Relaxed surfaces of Mo2CoB2 (Immm)

Miller indices refer to the conventional cell with roughly a = 3.2 Å, b = 4.5 Å, c = 7.1 Å. A slab's termination, or an adsorbate's site, needn't be the most stable one. Unless it was free, the lattice is the bulk crystal's, which may come from another functional.

A (112) slab (8 B, 4 Co and 8 Mo atoms), relaxed in RPBE:
20
Lattice="4.5333 0 0 -1.2016 5.4504 0 0 0 21.7711" pbc="T T F"
B -0.569 4.531 7.375
Mo 2.863 2.547 7.686
B 0.509 3.19 7.724
Co 0.623 1.112 7.775
Mo 1.723 5.116 7.971
B 1.821 1.095 9.413
Mo -0.594 4.577 9.651
Co 1.645 3.134 9.784
Mo 3.965 1.755 10.033
B 1.594 5.178 10.273
B 2.875 3.24 11.498
Mo 1.705 1.212 11.738
Co 2.824 5.284 11.987
Mo 0.529 3.841 12.12
B 3.849 1.873 12.358
Mo 2.745 3.303 13.8
Co 0.514 1.856 13.996
B -0.574 5.228 14.047
Mo 2.807 0.42 14.085
B 0.504 3.887 14.396

A (112) slab with CO added as an adsorbate (16 B, 1 C, 8 Co, 16 Mo and 1 O atoms), relaxed in RPBE with the first 20 atoms held:
42
Lattice="3.3317 5.4504 0 -5.7349 5.4504 0 0 0 21.7711" pbc="T T F"
B -0.569 4.531 6.125
B -1.771 9.981 6.125
Mo -1.671 2.547 6.436
Mo -2.872 7.998 6.436
Co 0.623 1.112 6.525
B 0.509 3.19 6.474
Co -0.579 6.562 6.525
B -0.693 8.641 6.474
Mo -2.81 5.116 6.721
Mo 1.723 5.116 6.721
B -3.914 6.545 8.163
B 0.619 6.545 8.163
Mo -0.594 4.577 8.401
Mo -1.795 10.028 8.401
Co -2.888 3.134 8.534
Co 1.645 3.134 8.534
Mo -0.569 1.755 8.783
Mo -1.77 7.206 8.783
B -2.939 5.178 9.023
B 1.594 5.178 9.023
B -1.638 3.237 10.246
B -2.855 8.681 10.241
Mo -4.037 6.663 10.534
Mo 0.522 6.665 10.498
Co -1.704 5.292 10.726
Co 2.823 5.273 10.702
Mo -3.985 3.849 10.853
Mo 0.53 3.835 10.888
B -0.65 1.871 11.141
B -1.868 7.331 11.106
Mo -1.797 3.35 12.533
Mo -2.931 8.796 12.533
B -5.05 5.276 12.556
Co -0.667 7.351 12.748
B -0.547 5.273 12.787
Mo -2.866 5.883 12.843
Mo 1.624 5.904 12.814
Co 0.542 1.934 12.956
B -4.025 3.935 13.128
B 0.563 3.982 13.138
C 0.367 1.744 14.68
O 0.268 1.624 15.835

A (112) slab with CO added as an adsorbate (16 B, 1 C, 8 Co, 16 Mo and 1 O atoms), relaxed in RPBE with the first 20 atoms held:
42
Lattice="3.3317 5.4504 0 -5.7349 5.4504 0 0 0 21.7711" pbc="T T F"
B -0.569 4.531 6.125
B -1.771 9.981 6.125
Mo -1.671 2.547 6.436
Mo -2.872 7.998 6.436
Co 0.623 1.112 6.525
B 0.509 3.19 6.474
Co -0.579 6.562 6.525
B -0.693 8.641 6.474
Mo -2.81 5.116 6.721
Mo 1.723 5.116 6.721
B -3.914 6.545 8.163
B 0.619 6.545 8.163
Mo -0.594 4.577 8.401
Mo -1.795 10.028 8.401
Co -2.888 3.134 8.534
Co 1.645 3.134 8.534
Mo -0.569 1.755 8.783
Mo -1.77 7.206 8.783
B -2.939 5.178 9.023
B 1.594 5.178 9.023
B -1.659 3.253 10.244
B -2.871 8.696 10.238
Mo -4.032 6.674 10.488
Mo 0.505 6.663 10.486
Co 2.822 5.272 10.737
Co -1.711 5.302 10.76
Mo -4.013 3.848 10.87
Mo 0.528 3.838 10.865
B -0.678 1.87 11.103
B -1.9 7.337 11.108
Mo -1.777 3.285 12.547
Mo -2.972 8.72 12.639
Co 0.485 1.851 12.744
B -5.089 5.225 12.719
Co -0.648 7.297 12.718
B -0.575 5.227 12.763
Mo 1.605 5.874 12.828
Mo -2.928 5.851 12.878
B -3.997 3.89 13.132
B 0.476 3.895 13.125
C -2.983 7.676 14.375
O -2.998 7.002 15.357

A (112) slab (10 B, 5 Co and 10 Mo atoms), relaxed in RPBE:
25
Lattice="4.5333 0 0 -1.2016 5.4504 0 0 0 23.8809" pbc="T T F"
B -0.568 4.54 7.375
Mo 2.869 2.556 7.678
B 0.512 3.196 7.714
Co 0.626 1.119 7.781
Mo 1.725 5.121 7.961
B 1.814 1.089 9.422
Mo -0.599 4.568 9.661
Co 1.638 3.119 9.761
Mo 3.965 1.746 10.049
B 1.569 5.173 10.25
B 2.889 3.226 11.478
Mo 1.712 1.236 11.734
Co 2.793 5.261 11.94
Mo 0.542 3.836 12.147
B 3.898 1.846 12.403
B -0.516 5.349 13.631
Mo 2.823 3.326 13.832
Co 0.616 1.954 14.12
Mo 2.853 0.504 14.22
B 0.44 3.983 14.459
Mo -0.673 5.402 15.92
Co 1.628 3.953 16.099
B 1.742 1.876 16.167
Mo 3.918 2.516 16.203
B 2.822 0.533 16.506

A (112) slab with H added as an adsorbate (20 B, 10 Co, 1 H and 20 Mo atoms), relaxed in RPBE with the first 26 atoms held:
51
Lattice="3.3317 5.4504 0 -5.7349 5.4504 0 0 0 23.8809" pbc="T T F"
B -0.568 4.54 6.125
B -1.77 9.99 6.125
Mo -1.664 2.556 6.428
Mo -2.866 8.007 6.428
Co 0.626 1.119 6.531
B 0.512 3.196 6.464
Co -0.575 6.569 6.531
B -0.69 8.647 6.464
Mo -2.808 5.121 6.711
Mo 1.725 5.121 6.711
B -3.921 6.54 8.172
B 0.612 6.54 8.172
Mo -0.599 4.568 8.411
Mo -1.801 10.018 8.411
Co -2.895 3.119 8.511
Co 1.638 3.119 8.511
Mo -0.569 1.746 8.799
Mo -1.77 7.197 8.799
B -2.965 5.173 9
B 1.569 5.173 9
B -1.644 3.226 10.228
B -2.845 8.677 10.228
Mo -4.023 6.686 10.484
Mo 0.51 6.686 10.484
Co -1.741 5.261 10.69
Co 2.793 5.261 10.69
Mo -3.994 3.837 10.898
Mo 0.542 3.84 10.894
B -0.641 1.849 11.147
B -1.842 7.3 11.148
B -5.048 5.344 12.377
B -0.514 5.35 12.387
Mo -1.703 3.328 12.587
Mo -2.917 8.77 12.608
Co 0.61 1.945 12.851
Co -0.582 7.406 12.858
Mo -2.878 5.961 12.965
Mo 1.651 5.957 12.972
B -4.086 3.988 13.209
B 0.464 3.983 13.206
Mo -5.178 5.421 14.659
Mo -0.66 5.411 14.685
Co -2.899 3.981 14.846
B -3.967 7.354 14.833
B 0.572 7.351 14.829
Co 1.644 4.006 14.903
Mo -1.791 7.968 14.948
Mo -0.602 2.541 14.962
B -2.904 6.01 15.248
B 1.673 6.041 15.225
H 0.2 4.054 15.894

A (112) slab with H added as an adsorbate (20 B, 10 Co, 1 H and 20 Mo atoms), relaxed in RPBE with the first 26 atoms held:
51
Lattice="3.3317 5.4504 0 -5.7349 5.4504 0 0 0 23.8809" pbc="T T F"
B -0.568 4.54 6.125
B -1.77 9.99 6.125
Mo -1.664 2.556 6.428
Mo -2.866 8.007 6.428
Co 0.626 1.119 6.531
B 0.512 3.196 6.464
Co -0.575 6.569 6.531
B -0.69 8.647 6.464
Mo -2.808 5.121 6.711
Mo 1.725 5.121 6.711
B -3.921 6.54 8.172
B 0.612 6.54 8.172
Mo -0.599 4.568 8.411
Mo -1.801 10.018 8.411
Co -2.895 3.119 8.511
Co 1.638 3.119 8.511
Mo -0.569 1.746 8.799
Mo -1.77 7.197 8.799
B -2.965 5.173 9
B 1.569 5.173 9
B -1.644 3.226 10.228
B -2.845 8.677 10.228
Mo -4.023 6.686 10.484
Mo 0.51 6.686 10.484
Co -1.741 5.261 10.69
Co 2.793 5.261 10.69
Mo -3.991 3.839 10.899
Mo 0.539 3.84 10.9
B -1.848 7.3 11.141
B -0.638 1.851 11.151
B -5.045 5.347 12.384
B -0.519 5.338 12.385
Mo -1.715 3.321 12.597
Mo -2.903 8.774 12.591
Co -0.598 7.386 12.83
Co 0.615 1.956 12.862
Mo -2.881 5.955 12.974
Mo 1.652 5.966 12.965
B -4.066 3.969 13.233
B 0.447 3.987 13.213
Mo -5.184 5.413 14.666
Mo -0.651 5.421 14.682
Co 1.649 3.983 14.848
B 0.553 7.348 14.778
Co -2.884 4 14.92
B -4.007 7.365 14.923
Mo -1.813 7.99 14.926
Mo -0.601 2.521 14.967
B 1.639 6.003 15.228
B -2.926 6.046 15.25
H -1.411 4.052 15.861

A (112) slab with CO added as an adsorbate (20 B, 1 C, 10 Co, 20 Mo and 1 O atoms), relaxed in RPBE with the first 26 atoms held:
52
Lattice="3.3317 5.4504 0 -5.7349 5.4504 0 0 0 23.8809" pbc="T T F"
B -0.568 4.54 6.125
B -1.77 9.99 6.125
Mo -1.664 2.556 6.428
Mo -2.866 8.007 6.428
Co 0.626 1.119 6.531
B 0.512 3.196 6.464
Co -0.575 6.569 6.531
B -0.69 8.647 6.464
Mo -2.808 5.121 6.711
Mo 1.725 5.121 6.711
B -3.921 6.54 8.172
B 0.612 6.54 8.172
Mo -0.599 4.568 8.411
Mo -1.801 10.018 8.411
Co -2.895 3.119 8.511
Co 1.638 3.119 8.511
Mo -0.569 1.746 8.799
Mo -1.77 7.197 8.799
B -2.965 5.173 9
B 1.569 5.173 9
B -1.644 3.226 10.228
B -2.845 8.677 10.228
Mo -4.023 6.686 10.484
Mo 0.51 6.686 10.484
Co -1.741 5.261 10.69
Co 2.793 5.261 10.69
Mo -3.994 3.842 10.898
Mo 0.537 3.844 10.901
B -0.642 1.855 11.147
B -1.853 7.302 11.137
B -5.034 5.344 12.379
B -0.513 5.336 12.374
Mo -1.719 3.326 12.632
Mo -2.897 8.775 12.592
Co 0.613 1.961 12.85
Co -0.597 7.386 12.818
Mo -2.885 5.951 12.987
Mo 1.668 5.963 12.953
B -4.065 3.98 13.244
B 0.46 3.989 13.21
Mo -5.214 5.462 14.651
Mo -0.613 5.451 14.651
B 0.602 7.384 14.656
Co 1.649 4.012 14.858
B -3.967 7.384 14.906
Mo -1.799 8.014 14.926
Mo -0.552 2.54 14.959
Co -2.878 4.041 15.061
B 1.627 6.043 15.235
B -2.855 6.091 15.242
C -3.086 3.843 16.779
O -3.202 3.719 17.932

A (112) slab with CO added as an adsorbate (20 B, 1 C, 10 Co, 20 Mo and 1 O atoms), relaxed in RPBE with the first 26 atoms held:
52
Lattice="3.3317 5.4504 0 -5.7349 5.4504 0 0 0 23.8809" pbc="T T F"
B -0.568 4.54 6.125
B -1.77 9.99 6.125
Mo -1.664 2.556 6.428
Mo -2.866 8.007 6.428
Co 0.626 1.119 6.531
B 0.512 3.196 6.464
Co -0.575 6.569 6.531
B -0.69 8.647 6.464
Mo -2.808 5.121 6.711
Mo 1.725 5.121 6.711
B -3.921 6.54 8.172
B 0.612 6.54 8.172
Mo -0.599 4.568 8.411
Mo -1.801 10.018 8.411
Co -2.895 3.119 8.511
Co 1.638 3.119 8.511
Mo -0.569 1.746 8.799
Mo -1.77 7.197 8.799
B -2.965 5.173 9
B 1.569 5.173 9
B -1.644 3.226 10.228
B -2.845 8.677 10.228
Mo -4.023 6.686 10.484
Mo 0.51 6.686 10.484
Co -1.741 5.261 10.69
Co 2.793 5.261 10.69
Mo -3.991 3.837 10.895
Mo 0.545 3.834 10.905
B -0.639 1.847 11.148
B -1.838 7.298 11.158
B -5.054 5.355 12.37
B -0.514 5.361 12.376
Mo -1.713 3.326 12.58
Mo -2.912 8.788 12.587
Co 0.614 1.94 12.866
Co -0.588 7.418 12.889
Mo -2.888 5.961 12.972
Mo 1.653 5.955 12.966
B -4.102 3.997 13.211
B 0.446 3.981 13.21
Mo -0.657 5.389 14.667
Co -2.859 3.952 14.828
Mo -5.181 5.375 14.759
B -3.972 7.33 14.85
Mo -0.61 2.524 14.945
Co 1.603 3.955 14.85
B 0.541 7.332 14.89
Mo -1.81 7.954 14.993
B -2.876 5.994 15.243
B 1.6 5.998 15.234
C -1.844 9.796 16.507
O -1.854 9.15 17.503
